Relaxed structures: Pt2Si on InP(110)

The contact is strained to fit the semiconductor's face, in one or more orientations, and the learned potential PET-MAD chose the terminations. DFT then relaxed each cell, with the semiconductor's middle held.

A periodic cell with two interfaces (In27P24Pt28Si12), relaxed in r2SCAN:
91
Lattice="4.1745 5.9036 0 -4.1745 5.9036 0 -0.019 1.2031 39.3037" pbc="T T T"
In 0 5.904 1.044
P -2.087 7.379 1.044
P 2.087 7.379 1.044
In 0 11.807 1.044
P 0 4.428 3.131
In -2.087 8.855 3.131
In 2.087 8.855 3.131
P 0 10.331 3.131
In 0 5.904 5.218
P -2.087 7.379 5.218
P 2.087 7.38 5.218
In 0 11.807 5.218
P -0.005 4.397 7.263
P -0.005 10.326 7.269
In -2.082 8.834 7.355
In 2.073 8.834 7.355
In -0.007 5.891 9.312
In -0.008 11.844 9.305
P -2.077 7.389 9.477
P 2.062 7.389 9.476
P -0.011 4.324 11.323
P -0.011 10.364 11.339
In -2.034 8.805 11.718
In 2.012 8.805 11.717
In -0.013 5.948 13.27
In -0.012 11.966 13.338
Pt -1.872 7.634 14.259
Pt 1.847 7.635 14.258
In -0.012 3.092 14.456
Pt -2.213 4.688 14.723
Pt 2.189 4.688 14.723
Si -0.012 9.148 14.735
Si -2.087 6.221 16.524
Si 2.063 6.221 16.524
Pt -0.012 4.79 16.644
Pt -0.012 7.623 16.569
Pt -0.012 1.614 16.698
Pt -0.012 10.61 16.69
Si -0.011 3.251 18.485
Pt -2.087 4.703 18.506
Pt 2.064 4.703 18.506
Pt -2.075 7.689 18.513
Pt 2.052 7.69 18.512
Si -0.012 9.125 18.552
Pt -0.012 1.771 20.42
Pt -0.011 4.709 20.444
Si -2.098 6.182 20.424
Si 2.076 6.182 20.423
Pt -0.011 7.607 20.426
Pt -0.011 10.673 20.414
Pt -2.103 4.686 22.331
Pt 2.08 4.686 22.331
Pt -2.095 7.692 22.328
Pt 2.071 7.692 22.328
Si -0.011 9.146 22.295
Si -0.012 3.238 22.394
Pt -0.012 1.729 24.246
Pt -0.011 4.753 24.236
Si -2.101 6.19 24.233
Si 2.078 6.189 24.233
Pt -0.012 7.616 24.2
Pt -0.012 10.671 24.184
Si -0.011 9.149 26.057
Pt -2.168 4.652 26.154
Pt 2.146 4.653 26.154
Pt -2.025 7.682 26.203
Pt 2.002 7.682 26.203
In -0.011 12.103 27.317
In -0.012 6.203 27.353
P -1.14 3.216 27.741
P 1.116 3.217 27.74
P -0.013 11.403 29.823
P -0.013 5.782 29.932
In -1.994 4.168 30.003
In 1.968 4.168 30.003
In -0.016 1.115 31.933
In -0.016 7.174 32.041
P -2.146 8.556 32.026
P 2.114 8.556 32.026
In -2.106 4.155 34.086
In 2.068 4.155 34.086
P -0.019 5.631 34.086
P -0.019 11.534 34.086
In -0.019 1.203 36.173
In -0.019 7.107 36.173
P -2.106 8.583 36.173
P 2.068 8.583 36.173
In -2.106 4.155 38.26
In 2.068 4.155 38.26
P -0.019 5.631 38.26
P -0.019 11.534 38.26

A periodic cell with two interfaces (In56P55Pt59Si24), relaxed in r2SCAN:
194
Lattice="0 5.9036 0 -16.6979 0 0 -1.2611 2.7984 42.2047" pbc="T T T"
P -14.611 1.476 1.044
P -10.436 1.476 1.044
P -6.262 1.476 1.044
P -2.087 1.476 1.044
In -16.698 5.904 1.044
In -12.524 5.904 1.044
In -8.349 5.904 1.044
In -4.175 5.904 1.044
In -14.611 2.952 3.131
In -10.436 2.952 3.131
In -6.262 2.952 3.131
In -2.087 2.952 3.131
P -16.698 4.428 3.131
P -12.524 4.428 3.131
P -8.349 4.428 3.131
P -4.175 4.428 3.131
P -14.611 1.476 5.218
P -10.436 1.476 5.218
P -6.262 1.476 5.218
P -2.087 1.476 5.218
In -16.698 5.904 5.218
In -12.524 5.904 5.218
In -8.349 5.904 5.218
In -4.175 5.904 5.218
In -2.071 3.001 7.244
In -6.318 2.978 7.267
P -16.653 4.401 7.285
P -12.515 4.433 7.338
P -8.393 4.434 7.316
P -4.2 4.407 7.26
In -14.571 2.905 7.355
In -10.45 2.908 7.362
P -2.07 1.405 9.222
In -4.241 6.03 9.209
P -6.346 1.501 9.337
In -16.679 5.864 9.359
In -8.375 5.85 9.444
P -14.605 1.432 9.494
P -10.41 1.477 9.518
In -12.484 5.874 9.471
P -4.194 4.439 11.149
In -2.18 2.885 11.219
In -6.309 3.017 11.371
P -12.476 4.23 11.45
P -16.808 4.354 11.419
In -14.683 2.865 11.648
In -10.221 2.899 11.704
P -8.268 4.602 11.664
In -4.2 5.129 13.536
P -5.225 2.137 13.605
P -3.035 2.095 13.557
In -0.851 5.085 13.716
In -12.291 5.141 13.759
P -14.997 2.141 14.15
P -9.501 2.066 14.085
In -7.922 5.783 14.114
Pt -2.598 3.57 15.376
Pt -5.546 6.539 15.396
Pt -2.602 6.53 15.363
Pt -16.393 3.525 15.514
Pt -10.899 3.538 15.495
Pt -8.22 3.491 15.512
Pt -5.43 3.544 15.485
Pt -13.671 3.571 15.509
Pt -10.783 6.542 15.476
Pt -16.398 6.634 15.492
Pt -13.679 6.611 15.498
Si -1.206 2.115 16.83
Si -9.504 5.044 16.841
Si -4.02 5.053 16.803
Si -12.255 2.104 16.895
Si -6.859 2.063 16.874
Si -15.063 5.069 16.864
Pt -2.603 3.585 18.221
Pt -5.403 6.506 18.241
Pt -2.604 6.521 18.218
Pt -16.499 3.587 18.314
Pt -5.398 3.572 18.275
Pt -16.5 6.54 18.301
Pt -13.705 6.532 18.346
Pt -10.924 6.522 18.34
Pt -8.18 6.523 18.29
Pt -13.704 3.587 18.353
Pt -10.925 3.591 18.376
Pt -8.169 3.564 18.354
Si -4 2.096 19.64
Si -15.105 2.108 19.721
Si -6.807 5.06 19.709
Si -1.2 5.059 19.669
Si -9.548 2.092 19.758
Si -12.325 5.057 19.763
Pt -2.606 3.581 21.047
Pt -16.509 3.583 21.117
Pt -5.391 3.576 21.091
Pt -16.509 6.526 21.115
Pt -5.388 6.54 21.087
Pt -2.603 6.534 21.057
Pt -13.72 3.573 21.175
Pt -10.94 3.574 21.205
Pt -8.167 3.589 21.193
Pt -13.723 6.54 21.182
Pt -10.937 6.522 21.185
Pt -8.16 6.527 21.166
Si -1.211 2.104 22.511
Si -4.015 5.055 22.503
Si -12.312 2.09 22.638
Si -6.771 2.121 22.588
Si -9.558 5.037 22.641
Si -15.112 5.054 22.575
Pt -16.516 3.578 23.922
Pt -5.414 3.612 23.932
Pt -2.614 3.583 23.864
Pt -16.514 6.54 23.934
Pt -5.399 6.497 23.941
Pt -2.605 6.517 23.885
Pt -10.936 3.527 24.038
Pt -13.722 3.592 23.996
Pt -13.726 6.527 24.025
Pt -8.142 6.551 23.959
Pt -8.186 3.549 24.091
Pt -10.937 6.505 24.06
Si -4.047 2.078 25.318
Si -15.088 2.088 25.437
Si -1.21 5.057 25.372
Si -12.35 5.099 25.507
Si -9.567 2.039 25.637
Si -6.963 5.05 25.61
Pt -9.325 5.596 26.178
Pt -2.591 3.526 26.688
Pt -2.587 6.59 26.723
Pt -16.563 3.541 26.752
Pt -5.372 3.517 26.757
Pt -11.072 3.615 26.83
Pt -5.429 6.452 26.8
Pt -16.556 6.576 26.775
Pt -13.796 3.547 26.865
Pt -13.695 6.498 26.951
Pt -8.064 3.311 27.121
P -1.244 2.112 28.049
P -12.387 2.084 28.213
P -6.468 2.026 28.269
Pt -9.96 7.491 28.271
In -3.863 5.065 28.503
In -15.32 5.092 28.595
In -11.479 5.408 28.727
In -8.028 5.71 28.664
In -13.515 2.685 30.626
In -9.629 2.703 30.632
In -1.258 2.739 30.595
In -5.647 2.763 30.661
P -15.74 4.062 30.816
P -3.443 4.137 30.781
P -7.623 4.35 30.786
P -11.635 4.303 30.967
P -1.252 7.155 32.709
In -15.829 5.693 32.793
In -3.387 5.734 32.789
P -13.766 7.191 32.779
P -5.472 7.209 32.771
In -7.572 5.761 32.88
P -9.593 7.282 32.855
In -11.647 5.812 32.962
In -1.263 2.751 34.838
In -13.802 2.787 34.87
In -9.596 2.824 34.926
In -5.423 2.784 34.874
P -15.888 4.258 34.903
P -7.502 4.265 34.932
P -3.337 4.264 34.886
P -11.706 4.248 34.955
In -15.872 5.75 36.987
In -11.697 5.75 36.987
In -7.523 5.75 36.987
In -3.348 5.75 36.987
P -13.785 7.226 36.987
P -9.61 7.226 36.987
P -5.436 7.226 36.987
P -1.261 7.226 36.987
In -13.785 2.798 39.074
In -9.61 2.798 39.074
In -5.436 2.798 39.074
In -1.261 2.798 39.074
P -15.872 4.274 39.074
P -11.697 4.274 39.074
P -7.523 4.274 39.074
P -3.348 4.274 39.074
In -15.872 5.75 41.161
In -11.697 5.75 41.161
In -7.523 5.75 41.161
In -3.348 5.75 41.161
P -13.785 7.226 41.161
P -9.61 7.226 41.161
P -5.436 7.226 41.161
P -1.261 7.226 41.161

A periodic cell with two interfaces (In49P46Pt61Si24), relaxed in r2SCAN:
180
Lattice="8.349 0 0 0 11.8072 0 -3.2338 -1.3669 38.5237" pbc="T T T"
In 0 0 1.044
In 4.175 0 1.044
P 2.087 1.476 1.044
P 6.262 1.476 1.044
In 0 5.904 1.044
In 4.175 5.904 1.044
P 2.087 7.379 1.044
P 6.262 7.379 1.044
In 2.087 2.952 3.131
In 6.262 2.952 3.131
P 0 4.428 3.131
P 4.175 4.428 3.131
In 2.087 8.855 3.131
In 6.262 8.855 3.131
P 0 10.331 3.131
P 4.175 10.331 3.131
In 0 0 5.218
In 4.175 0 5.218
P 2.087 1.476 5.218
P 6.262 1.476 5.218
In 0 5.904 5.218
In 4.175 5.904 5.218
P 2.087 7.379 5.218
P 6.262 7.379 5.218
P -0.003 10.157 7.122
In 2.106 3.086 7.261
In 6.237 3.088 7.26
In 2.1 8.759 7.331
In 6.244 8.759 7.331
P 4.172 10.23 7.256
P -0.002 4.527 7.407
P 4.171 4.572 7.425
In -0.003 -0.204 9.129
P 2.061 1.359 9.14
P 6.283 1.363 9.136
In 4.174 -0.037 9.256
P 2.084 7.449 9.491
P 6.254 7.447 9.492
In -0.005 5.88 9.689
In 4.168 5.904 9.739
In 1.82 9.034 11.503
In 6.518 9.034 11.501
In 1.834 1.511 11.614
In 6.507 1.523 11.608
Pt -0.005 11.038 11.64
P 4.183 11.159 11.932
Pt -0.008 4.512 12.015
Pt 4.164 4.498 12.036
P 2.086 5.363 12.468
P 6.246 5.361 12.464
Pt 4.162 9.262 13.331
Pt 4.16 1.344 13.389
Pt 6.25 3.314 13.549
Pt 2.132 11.223 13.541
Pt 6.19 11.229 13.53
Pt -0.009 1.334 13.616
Pt 2.076 3.316 13.551
Pt 2.069 7.288 13.601
Pt 6.253 7.285 13.601
Pt -0.013 9.205 13.661
Si 4.167 3.382 14.818
Si 4.161 7.198 14.787
Si -0.007 3.413 14.853
Si -0.014 7.137 14.868
Si -0.005 11.181 14.948
Si 4.165 11.183 14.935
Pt 4.168 1.376 16.334
Pt 2.086 3.329 16.348
Pt 6.252 3.331 16.347
Pt 4.165 5.301 16.298
Pt 4.165 9.177 16.311
Pt -0.009 1.383 16.418
Pt -0.009 5.277 16.358
Pt 2.073 7.254 16.379
Pt 6.251 7.254 16.379
Pt -0.009 9.183 16.433
Pt 2.078 11.179 16.372
Pt 6.257 11.179 16.367
Si 2.081 1.35 17.77
Si 6.244 1.35 17.769
Si 2.084 5.287 17.758
Si 6.249 5.286 17.757
Si 2.084 9.213 17.782
Si 6.247 9.214 17.779
Pt 2.074 -0.617 19.236
Pt 6.254 -0.618 19.235
Pt 4.163 1.349 19.183
Pt -0.012 1.351 19.223
Pt 2.079 3.316 19.19
Pt 6.253 3.317 19.19
Pt -0.009 5.278 19.206
Pt 4.165 5.275 19.16
Pt 2.075 7.243 19.22
Pt 6.247 7.244 19.216
Pt -0.01 9.212 19.225
Pt 4.164 9.226 19.16
Si 4.162 -0.611 20.639
Si -0.006 3.311 20.635
Si 4.168 3.3 20.613
Si -0.015 7.245 20.649
Si 4.161 7.257 20.601
Si -0.011 -0.618 20.663
Pt 2.087 3.314 21.996
Pt 6.255 3.314 21.998
Pt 4.17 5.282 21.985
Pt 2.082 7.253 22.027
Pt 6.241 7.26 22.025
Pt 4.156 9.217 22.025
Pt 2.078 -0.624 22.065
Pt 6.247 -0.628 22.063
Pt 4.164 1.347 22.081
Pt -0.012 1.351 22.093
Pt -0.002 5.274 22.063
Pt -0.009 9.217 22.083
Si 2.061 1.366 23.545
Si 6.246 1.362 23.544
Si 2.071 5.284 23.492
Si 6.272 5.287 23.485
Si 2.09 9.19 23.533
Si 6.24 9.192 23.53
Pt 4.181 5.256 24.74
Pt 4.183 9.13 24.849
Pt -2.021 -0.642 24.9
Pt 2.169 -0.646 24.896
Pt 0.008 1.281 24.928
Pt 4.182 1.302 24.925
Pt -2.005 3.331 24.876
Pt 2.144 3.333 24.876
Pt -0.009 5.328 24.897
Pt -2.09 7.219 24.949
Pt 1.984 7.223 24.922
Pt -0.001 9.137 24.918
P -0.136 7.202 26.291
In 0.165 3.381 26.682
In 4.338 3.439 26.663
In 4.053 7.035 26.664
P -0.944 0.216 26.912
P 3.247 0.247 26.907
In 5.054 10.326 27.144
In 0.938 10.379 27.177
In -0.785 7.537 28.949
In -1.424 1.503 29.117
In 2.764 1.505 29.132
P 0.683 2.996 29.133
P 4.856 3.008 29.118
In 3.332 7.454 29.243
P 1.279 9.001 29.245
P 5.438 8.992 29.235
P -1.148 6.059 31.094
P -1.137 0.122 31.235
P 3.037 0.094 31.234
In 0.879 4.537 31.2
In 5.117 4.536 31.189
P 3.019 5.968 31.256
In 0.952 10.468 31.275
In 5.161 10.47 31.274
In -1.147 1.585 33.306
In 3.028 1.585 33.306
P 0.941 3.061 33.306
P 5.115 3.061 33.306
In -1.147 7.489 33.306
In 3.028 7.489 33.306
P 0.941 8.964 33.306
P 5.115 8.964 33.306
P -1.147 0.109 35.393
P 3.028 0.109 35.393
In 0.941 4.537 35.393
In 5.115 4.537 35.393
P -1.147 6.013 35.393
P 3.028 6.013 35.393
In 0.941 10.44 35.393
In 5.115 10.44 35.393
In -1.147 1.585 37.48
In 3.028 1.585 37.48
P 0.941 3.061 37.48
P 5.115 3.061 37.48
In -1.147 7.489 37.48
In 3.028 7.489 37.48
P 0.941 8.964 37.48
P 5.115 8.964 37.48

A periodic cell with two interfaces (In24P24Pt28Si12), relaxed in r2SCAN:
88
Lattice="4.1745 5.9036 0 -4.1745 5.9036 0 2.0666 2.948 37.7942" pbc="T T T"
In 0 5.904 1.044
In 4.174 5.904 1.044
P -2.087 7.379 1.044
P 2.087 7.38 1.044
P 0 4.428 3.131
In -2.087 8.855 3.131
In 2.087 8.855 3.131
P 0 10.331 3.131
In 0 5.904 5.218
P -2.087 7.379 5.218
P 2.087 7.379 5.218
In 0 11.807 5.218
P 0.039 4.402 7.274
In 2.081 8.929 7.264
P -0.05 10.306 7.274
In -2.093 8.766 7.377
In 0.102 5.918 9.303
In 4.053 5.918 9.303
P 2.077 7.534 9.361
P -2.097 7.244 9.477
P 0.952 4.963 11.564
P 3.198 4.962 11.563
In 2.074 7.936 11.947
In -2.1 7.959 11.984
Pt -0.091 3.516 13.102
Pt 0.064 9.42 13.103
Pt -0.086 6.404 13.157
Pt 4.235 6.403 13.157
Si 2.074 10.894 13.27
Pt 2.074 3.471 15.077
Pt -2.101 6.505 15.145
Pt 2.074 6.491 15.098
Si -0.017 7.931 15.084
Si 4.164 7.931 15.084
Pt 2.073 9.355 15.114
Si 2.073 4.975 16.936
Pt -0.03 3.524 16.996
Pt -0.025 6.425 17.003
Pt 4.172 6.426 17.003
Pt 0.002 9.428 16.996
Si 2.073 10.876 17.029
Pt 2.073 3.478 18.871
Pt -2.101 6.47 18.933
Pt 2.073 6.471 18.875
Si -0.014 7.926 18.904
Si 4.16 7.926 18.904
Pt 2.073 9.382 18.936
Pt 0.002 3.524 20.811
Si 2.073 4.971 20.778
Pt -0.003 6.424 20.803
Pt 4.149 6.424 20.804
Pt -0.03 9.427 20.81
Si 2.073 10.877 20.872
Pt 2.073 3.45 22.69
Pt 2.073 6.503 22.659
Si -0.011 7.929 22.72
Si 4.157 7.929 22.72
Pt 2.073 9.373 22.728
Pt 2.073 12.394 22.707
Si 2.073 4.988 24.535
Pt 0.06 6.402 24.646
Pt 4.088 6.401 24.645
Pt -0.092 9.417 24.7
Pt 4.239 9.417 24.7
In 2.073 7.958 25.815
In -2.101 7.932 25.852
P 0.951 10.862 26.237
P 3.196 10.863 26.237
P 2.073 7.242 28.32
P -2.102 7.532 28.437
In -0.126 5.917 28.495
In 0.097 11.821 28.495
In 2.07 8.764 30.419
In 2.07 3.023 30.532
P 0.027 10.303 30.521
P 4.113 10.302 30.521
In -0.021 5.9 32.576
In 4.154 5.9 32.576
P 2.067 7.376 32.576
P 2.067 13.279 32.576
In 2.067 2.948 34.663
In 2.067 8.852 34.663
P -0.021 10.328 34.663
P 4.154 10.328 34.663
In -0.021 5.9 36.751
In 4.154 5.9 36.751
P 2.067 7.376 36.751
P 2.067 13.279 36.751
